Relaxed structures: P63/mmc WS2(0001) on R-3 Y6WO12(11-20)

6 cells of WS2(0001) on 1 of Y6WO12(11-20), with [1-210] along [1-10-1]; the film is strained by +2.5% and −2.2% in the plane and +0.5% along its normal. The learned potential PET-MAD placed the film on the substrate, for up to three pairs of terminations. DFT then relaxed up to 6 Å on each side of the interface, with the rest of the substrate held and the rest of the film rigid, and the same atoms of each slab alone.

The interface (48 O, 48 S, 28 W and 24 Y atoms), relaxed in r2SCAN+rVV10:
148
Lattice="6.4185 0 0 -1.9337 8.139 0 0 0 56" pbc="T T F"
Y 4.058 0.94 6.565
O 1.241 7.071 6.559
O 2.212 1.474 7.306
O 5.062 2.821 7.284
Y -0.729 7.634 7.448
O 4.864 5.542 7.575
O 3.515 8.029 7.742
Y 2.58 5.819 7.849
O 0.835 4.333 8.211
W -0.943 4.03 8.588
O 3.512 3.974 9.162
Y 1.96 2.304 9.39
O 1.134 0.105 9.472
O -0.367 2.58 9.79
O 2.262 6.584 9.796
Y 5.442 0.359 10.11
O -0.832 5.128 10.289
O 3.431 0.95 10.623
Y 0.321 7.112 10.941
Y 3.251 5.057 11.188
O 2.039 3.118 11.463
O 4.267 7.066 11.893
Y 0.025 3.763 12.042
O 1.277 5.663 12.247
O 5.856 1.503 12.407
Y 3.479 1.859 12.659
O 4.34 3.975 12.712
O 1.858 0.17 12.975
W 0 0 13.489
O 2.627 7.97 14.003
O 0.145 4.164 14.266
Y 1.006 6.28 14.319
O -1.371 6.636 14.57
O 3.208 2.477 14.731
Y 4.46 4.377 14.936
O 0.217 1.073 15.084
O 2.456 5.013 15.508
Y 1.284 3.069 15.766
Y 4.167 1.001 16.08
O 1.062 7.196 16.338
O 5.234 2.996 16.762
Y -0.942 7.832 16.91
O 2.244 1.593 17.115
O 4.889 5.573 17.276
Y 2.512 5.929 17.527
O 3.373 8.044 17.58
O 0.891 4.239 17.843
W -0.967 4.069 18.357
O 3.594 3.9 18.871
O 1.112 0.095 19.134
Y 1.972 2.21 19.187
O -0.405 2.566 19.439
O 2.241 6.546 19.599
Y 5.426 0.307 19.804
O -0.749 5.143 19.953
O 3.415 0.953 20.386
Y 0.279 7.151 20.645
Y 3.194 5.088 20.905
O 2.02 3.111 21.238
O 4.337 7.07 21.564
Y 0.008 3.717 21.726
O 1.262 5.63 22.035
O 5.814 1.484 22.052
O 4.313 3.956 22.384
Y 3.495 1.766 22.456
O 1.935 0.093 22.68
W 6.387 0.031 23.243
O 2.679 7.872 23.654
Y 0.927 6.399 23.974
O 0.018 4.186 24.06
O -1.349 6.657 24.28
Y 4.273 4.55 24.41
O 0.373 1.247 24.554
O 3.256 2.575 24.557
O 2.292 5.162 25.237
Y 1.375 3.101 25.254
S 1.441 1.097 27.725
S 4.643 1.108 27.711
S -0.291 3.823 27.736
S 1.22 6.54 27.716
S 4.412 6.534 27.709
S 2.951 3.822 27.752
W 3.072 0.209 29.289
W 6.267 0.209 29.278
W 1.359 2.918 29.298
W 4.559 2.906 29.303
W 2.841 5.64 29.287
W -0.367 5.65 29.283
S 1.433 1.102 30.848
S -0.275 3.827 30.846
S 4.423 6.538 30.846
S 4.649 1.098 30.858
S 2.931 3.822 30.86
S 1.212 6.535 30.851
S 3.036 0.222 33.974
S 6.245 0.222 33.974
S 1.322 2.935 33.974
S 4.531 2.935 33.974
S -0.392 5.648 33.974
S 2.817 5.648 33.974
W 1.405 1.121 35.537
W 4.614 1.121 35.537
W -0.31 3.833 35.537
W 2.9 3.833 35.537
W 1.185 6.546 35.537
W 4.394 6.546 35.537
S 3.038 0.22 37.101
S 6.247 0.22 37.101
S 1.324 2.933 37.101
S 4.533 2.933 37.101
S -0.391 5.646 37.101
S 2.819 5.646 37.101
S 1.406 1.123 40.219
S 4.615 1.123 40.219
S -0.308 3.836 40.219
S 2.901 3.836 40.219
S 1.187 6.549 40.219
S 4.396 6.549 40.219
W 3.037 0.224 41.779
W 6.246 0.224 41.779
W 1.323 2.937 41.779
W 4.532 2.937 41.779
W -0.392 5.65 41.779
W 2.818 5.65 41.779
S 1.405 1.124 43.338
S 4.614 1.124 43.338
S -0.31 3.837 43.338
S 2.899 3.837 43.338
S 1.185 6.55 43.338
S 4.394 6.55 43.338
S 3.042 0.216 46.397
S 6.251 0.216 46.397
S 1.328 2.929 46.397
S 4.537 2.929 46.397
S -0.387 5.642 46.397
S 2.823 5.642 46.397
W 1.411 1.115 47.959
W 4.621 1.115 47.959
W -0.303 3.828 47.959
W 2.906 3.828 47.959
W 1.192 6.541 47.959
W 4.401 6.541 47.959
S 3.044 0.214 49.52
S 6.254 0.214 49.52
S 1.33 2.927 49.52
S 4.539 2.927 49.52
S -0.384 5.64 49.52
S 2.825 5.64 49.52

The strained slab of P63/mmc WS2(0001) alone (48 S and 24 W atoms), relaxed in r2SCAN+rVV10:
72
Lattice="6.4185 0 0 -1.9337 8.139 0 0 0 35.84" pbc="T T F"
S 1.41 1.084 7.059
S 4.618 1.085 7.059
S -0.306 3.797 7.058
S 2.904 3.797 7.058
S 1.189 6.51 7.058
S 4.398 6.511 7.059
W 3.042 0.183 8.62
W 6.251 0.183 8.62
W 1.327 2.896 8.62
W 4.537 2.896 8.62
W -0.387 5.609 8.62
W 2.822 5.609 8.619
S 1.411 1.083 10.181
S 4.621 1.082 10.181
S -0.303 3.796 10.181
S 2.904 3.795 10.182
S 1.191 6.508 10.181
S 4.401 6.509 10.181
S 3.053 0.171 13.236
S 6.262 0.171 13.236
S 1.338 2.884 13.236
S 4.548 2.884 13.236
S -0.376 5.597 13.236
S 2.833 5.597 13.236
W 1.421 1.069 14.799
W 4.63 1.069 14.799
W -0.293 3.782 14.799
W 2.916 3.782 14.799
W 1.202 6.495 14.799
W 4.411 6.495 14.799
S 3.054 0.169 16.362
S 6.264 0.169 16.362
S 1.34 2.882 16.362
S 4.549 2.882 16.362
S -0.374 5.595 16.362
S 2.835 5.595 16.362
S 1.423 1.072 19.48
S 4.632 1.072 19.48
S -0.292 3.785 19.48
S 2.917 3.785 19.48
S 1.203 6.498 19.48
S 4.412 6.498 19.48
W 3.053 0.173 21.04
W 6.263 0.173 21.04
W 1.339 2.886 21.04
W 4.548 2.886 21.04
W -0.375 5.599 21.04
W 2.834 5.599 21.04
S 1.421 1.073 22.6
S 4.63 1.073 22.6
S -0.294 3.786 22.6
S 2.916 3.786 22.6
S 1.201 6.499 22.6
S 4.411 6.499 22.6
S 3.058 0.165 25.658
S 6.268 0.165 25.658
S 1.344 2.877 25.658
S 4.553 2.877 25.658
S -0.37 5.59 25.658
S 2.839 5.59 25.658
W 1.428 1.064 27.22
W 4.637 1.064 27.22
W -0.286 3.777 27.22
W 2.923 3.777 27.22
W 1.208 6.49 27.22
W 4.418 6.49 27.22
S 3.061 0.163 28.782
S 6.27 0.163 28.782
S 1.346 2.876 28.782
S 4.556 2.876 28.782
S -0.368 5.589 28.782
S 2.841 5.589 28.782
